Relaxed surfaces of MgPd2Ga (I4/mmm)

Miller indices refer to the conventional cell with roughly a = 4.3 Å, c = 12.6 Å. A slab's termination, or an adsorbate's site, needn't be the most stable one. Unless it was free, the lattice is the bulk crystal's, which may come from another functional.

A (114) slab (8 Ga, 8 Mg and 16 Pd atoms), relaxed in RPBE:
32
Lattice="6.2626 0 0 3.1313 9.0004 0 0 0 21.0771" pbc="T T F"
Mg 3.131 3.538 6.99
Mg 6.263 8.096 6.993
Ga 6.263 3.553 7.172
Ga 3.131 7.991 7.175
Pd 1.474 1.297 7.311
Pd 4.789 1.297 7.311
Pd 4.758 5.793 7.29
Pd 7.767 5.793 7.29
Ga 3.131 1.287 9.337
Pd 1.628 3.541 9.434
Pd 4.635 3.541 9.434
Mg 3.131 5.83 9.388
Ga 6.263 5.798 9.444
Pd 4.732 8.065 9.448
Pd 7.794 8.065 9.448
Mg 6.263 1.302 9.495
Pd 1.628 1.387 11.643
Pd 4.635 1.387 11.643
Mg 6.263 3.626 11.583
Pd 4.662 5.863 11.629
Pd 7.863 5.863 11.629
Ga 3.131 8.13 11.633
Ga 3.131 3.641 11.74
Mg 6.263 8.098 11.689
Pd 1.474 3.631 13.767
Pd 4.789 3.631 13.767
Pd 4.636 8.135 13.787
Pd 7.89 8.135 13.787
Ga 6.263 1.375 13.905
Ga 6.263 5.937 13.902
Mg 3.131 1.39 14.088
Mg 3.131 5.833 14.084

A (114) slab with H added as an adsorbate (8 Ga, 1 H, 8 Mg and 16 Pd atoms), relaxed in RPBE with the first 16 atoms held:
33
Lattice="6.2626 0 0 3.1313 9.0004 0 0 0 21.0771" pbc="T T F"
Mg 3.131 3.538 5.74
Mg 6.263 8.096 5.743
Ga 6.263 3.553 5.922
Ga 3.131 7.991 5.925
Pd 4.758 5.793 6.04
Pd 7.767 5.793 6.04
Pd 1.474 1.297 6.061
Pd 4.789 1.297 6.061
Ga 3.131 1.287 8.087
Mg 3.131 5.83 8.138
Mg 6.263 1.302 8.245
Pd 1.628 3.541 8.184
Pd 4.635 3.541 8.184
Ga 6.263 5.798 8.194
Pd 4.732 8.065 8.198
Pd 7.794 8.065 8.198
Pd 1.639 1.391 10.389
Pd 4.624 1.391 10.389
Mg 6.263 3.618 10.381
Pd 4.655 5.855 10.372
Pd 7.87 5.855 10.372
Ga 3.131 8.137 10.388
Mg 6.263 8.097 10.43
Ga 3.131 3.629 10.459
Pd 4.645 8.139 12.522
Pd 7.88 8.139 12.522
Ga 6.263 1.378 12.612
Pd 1.524 3.643 12.598
Pd 4.739 3.643 12.598
Ga 6.263 5.949 12.635
Mg 3.131 1.376 12.838
Mg 3.131 5.874 12.851
H 3.131 3.646 13.519

A (114) slab with H added as an adsorbate (8 Ga, 1 H, 8 Mg and 16 Pd atoms), relaxed in RPBE with the first 16 atoms held:
33
Lattice="6.2626 0 0 3.1313 9.0004 0 0 0 21.0771" pbc="T T F"
Mg 3.131 3.538 5.74
Mg 6.263 8.096 5.743
Ga 6.263 3.553 5.922
Ga 3.131 7.991 5.925
Pd 4.758 5.793 6.04
Pd 7.767 5.793 6.04
Pd 1.474 1.297 6.061
Pd 4.789 1.297 6.061
Ga 3.131 1.287 8.087
Mg 3.131 5.83 8.138
Mg 6.263 1.302 8.245
Pd 1.628 3.541 8.184
Pd 4.635 3.541 8.184
Ga 6.263 5.798 8.194
Pd 4.732 8.065 8.198
Pd 7.794 8.065 8.198
Mg 6.263 3.599 10.324
Pd 1.634 1.365 10.376
Pd 4.629 1.365 10.376
Pd 4.667 5.863 10.381
Pd 7.858 5.863 10.381
Mg 6.263 8.086 10.429
Ga 3.131 3.613 10.478
Ga 3.131 8.126 10.464
Pd 1.489 3.567 12.503
Pd 4.774 3.567 12.503
Ga 6.263 1.309 12.593
Ga 6.263 5.769 12.604
Pd 4.725 8.059 12.616
Pd 7.8 8.059 12.616
Mg 3.131 1.384 12.84
Mg 3.131 5.783 12.818
H 6.263 8.413 13.572

A (114) slab with H added as an adsorbate (8 Ga, 1 H, 8 Mg and 16 Pd atoms), relaxed in RPBE with the first 16 atoms held:
33
Lattice="6.2626 0 0 3.1313 9.0004 0 0 0 21.0771" pbc="T T F"
Mg 3.131 3.538 5.74
Mg 6.263 8.096 5.743
Ga 6.263 3.553 5.922
Ga 3.131 7.991 5.925
Pd 4.758 5.793 6.04
Pd 7.767 5.793 6.04
Pd 1.474 1.297 6.061
Pd 4.789 1.297 6.061
Ga 3.131 1.287 8.087
Mg 3.131 5.83 8.138
Mg 6.263 1.302 8.245
Pd 1.628 3.541 8.184
Pd 4.635 3.541 8.184
Ga 6.263 5.798 8.194
Pd 4.732 8.065 8.198
Pd 7.794 8.065 8.198
Mg 6.263 3.661 10.32
Pd 1.614 1.387 10.406
Pd 4.648 1.391 10.406
Pd 4.659 5.906 10.37
Pd 7.868 5.908 10.37
Ga 3.131 8.149 10.376
Ga 3.131 3.666 10.476
Mg 6.262 8.125 10.47
Pd 1.487 3.721 12.498
Pd 4.777 3.719 12.497
Ga 6.263 1.533 12.618
Ga 6.263 6.003 12.623
Pd 4.599 8.241 12.616
Pd 7.922 8.239 12.619
Mg 3.13 1.49 12.832
Mg 3.132 5.877 12.832
H 3.129 7.793 13.627

A (114) slab with CO added as an adsorbate (1 C, 8 Ga, 8 Mg, 1 O and 16 Pd atoms), relaxed in RPBE with the first 16 atoms held:
34
Lattice="6.2626 0 0 3.1313 9.0004 0 0 0 21.0771" pbc="T T F"
Mg 3.131 3.538 5.74
Mg 6.263 8.096 5.743
Ga 6.263 3.553 5.922
Ga 3.131 7.991 5.925
Pd 4.758 5.793 6.04
Pd 7.767 5.793 6.04
Pd 1.474 1.297 6.061
Pd 4.789 1.297 6.061
Ga 3.131 1.287 8.087
Mg 3.131 5.83 8.138
Mg 6.263 1.302 8.245
Pd 1.628 3.541 8.184
Pd 4.635 3.541 8.184
Ga 6.263 5.798 8.194
Pd 4.732 8.065 8.198
Pd 7.794 8.065 8.198
Mg 6.27 3.672 10.316
Pd 1.651 1.435 10.363
Pd 4.669 5.922 10.351
Pd 7.859 5.968 10.433
Ga 3.11 8.185 10.42
Pd 4.664 1.391 10.452
Ga 3.132 3.69 10.472
Mg 6.278 8.153 10.456
Pd 1.484 3.746 12.505
Pd 4.77 3.695 12.498
Pd 4.638 8.211 12.516
Ga 6.321 1.518 12.602
Ga 6.209 5.942 12.596
Mg 3.097 1.526 12.809
Mg 3.148 5.905 12.81
Pd 7.899 8.287 12.796
C 7.668 8.242 14.721
O 7.589 8.199 15.875

A (114) slab with CO added as an adsorbate (1 C, 8 Ga, 8 Mg, 1 O and 16 Pd atoms), relaxed in RPBE with the first 16 atoms held:
34
Lattice="6.2626 0 0 3.1313 9.0004 0 0 0 21.0771" pbc="T T F"
Mg 3.131 3.538 5.74
Mg 6.263 8.096 5.743
Ga 6.263 3.553 5.922
Ga 3.131 7.991 5.925
Pd 4.758 5.793 6.04
Pd 7.767 5.793 6.04
Pd 1.474 1.297 6.061
Pd 4.789 1.297 6.061
Ga 3.131 1.287 8.087
Mg 3.131 5.83 8.138
Mg 6.263 1.302 8.245
Pd 1.628 3.541 8.184
Pd 4.635 3.541 8.184
Ga 6.263 5.798 8.194
Pd 4.732 8.065 8.198
Pd 7.794 8.065 8.198
Mg 6.263 3.636 10.312
Pd 1.625 1.381 10.392
Pd 4.637 1.381 10.392
Pd 4.665 5.933 10.4
Pd 7.861 5.933 10.4
Mg 6.263 8.127 10.438
Ga 3.131 3.668 10.467
Ga 3.131 8.169 10.482
Pd 1.491 3.627 12.496
Pd 4.771 3.627 12.496
Ga 6.263 1.375 12.622
Ga 6.263 5.75 12.573
Pd 4.787 8.166 12.723
Pd 7.738 8.166 12.723
Mg 3.131 1.524 12.799
Mg 3.131 5.856 12.828
C 6.263 8.251 14.219
O 6.263 8.212 15.397
